Relaxed surfaces of La4GeSe3 (I4/mmm)

Miller indices refer to the conventional cell with roughly a = 6.1 Å, c = 12.3 Å. A slab's termination, or an adsorbate's site, needn't be the most stable one. Unless it was free, the lattice is the bulk crystal's, which may come from another functional.

A (001) slab with La2Se2 beyond the crystal's formula (Ge2La10Se8), relaxed in r2SCAN:
20
Lattice="6.1495 0 0 0 6.1495 0 0 0 28.111" pbc="T T F"
Se 3.075 0 7.777
Se 0 3.075 7.777
La 0 0 8.089
La 3.075 3.075 8.057
La 3.075 0 10.947
La 0 3.075 10.947
Se 0 0 11.032
Ge 3.075 3.075 10.972
La 3.075 3.075 14.006
La 0 0 14.105
Se 3.075 0 14.055
Se 0 3.075 14.055
Ge 0 0 17.139
Se 3.075 3.075 17.079
La 3.075 0 17.164
La 0 3.075 17.164
La 3.075 3.075 20.022
La 0 0 20.054
Se 3.075 0 20.334
Se 0 3.075 20.334

A (001) slab with La2Se4 beyond the crystal's formula (Ge4La18Se16), relaxed in r2SCAN:
38
Lattice="8.6966 0 0 0 8.6966 0 0 0 28.111" pbc="T T F"
Se 2.092 2.092 7.868
Se 6.604 2.092 7.868
Se 2.092 6.605 7.868
Se 6.604 6.605 7.868
La 0 0 8.039
La 4.348 0 8.019
La 0 4.348 8.009
Ge 4.348 0 10.929
Ge 0 4.348 10.916
Se 0 0 10.993
La 2.203 2.202 10.963
La 6.493 2.202 10.963
Se 4.348 4.348 11.034
La 2.203 6.494 10.963
La 6.493 6.494 10.963
La 4.348 0 13.994
La 0 4.348 13.987
La 0 0 14.117
Se 2.174 2.174 14.055
Se 6.522 2.174 14.055
La 4.348 4.348 14.124
Se 2.174 6.523 14.055
Se 6.522 6.523 14.055
Se 4.348 0 17.118
La 2.145 2.202 17.148
La 6.552 2.202 17.148
Se 0 4.348 17.077
La 2.145 6.494 17.148
La 6.552 6.494 17.148
Ge 0 0 17.182
Ge 4.348 4.348 17.195
La 0 0 20.092
La 4.348 0 20.072
La 4.348 4.348 20.102
Se 2.256 2.092 20.243
Se 6.441 2.092 20.243
Se 2.256 6.605 20.243
Se 6.441 6.605 20.243

A (001) slab with La12Se10 beyond the crystal's formula (Ge2La20Se16), relaxed in r2SCAN:
38
Lattice="8.6966 0 0 0 8.6966 0 0 0 28.111" pbc="T T F"
Se 2.163 2.193 7.827
Se 6.533 2.193 7.827
Se 2.163 6.503 7.827
Se 6.533 6.503 7.827
La 4.348 0 8.082
La 0 0 8.186
La 4.348 4.348 8.166
La 0 4.348 8.354
Ge 4.348 0 10.989
La 2.204 2.123 10.971
La 6.493 2.123 10.971
La 2.204 6.574 10.971
La 6.493 6.574 10.971
Se 0 0 11.091
Se 4.348 4.348 11.066
La 0 0 14.017
La 4.348 0 14.023
Se 2.157 2.174 14.055
Se 6.54 2.174 14.055
La 0 4.348 14.094
La 4.348 4.348 14.088
Se 2.157 6.522 14.055
Se 6.54 6.522 14.055
Se 4.348 0 17.045
Se 0 4.348 17.02
La 2.204 2.225 17.14
La 6.493 2.225 17.14
Ge 4.348 4.348 17.122
La 2.204 6.471 17.14
La 6.493 6.471 17.14
La 0 0 19.757
La 4.348 0 19.945
La 0 4.348 19.925
La 4.348 4.348 20.029
Se 2.163 2.155 20.284
Se 6.533 2.155 20.284
Se 2.163 6.542 20.284
Se 6.533 6.542 20.284
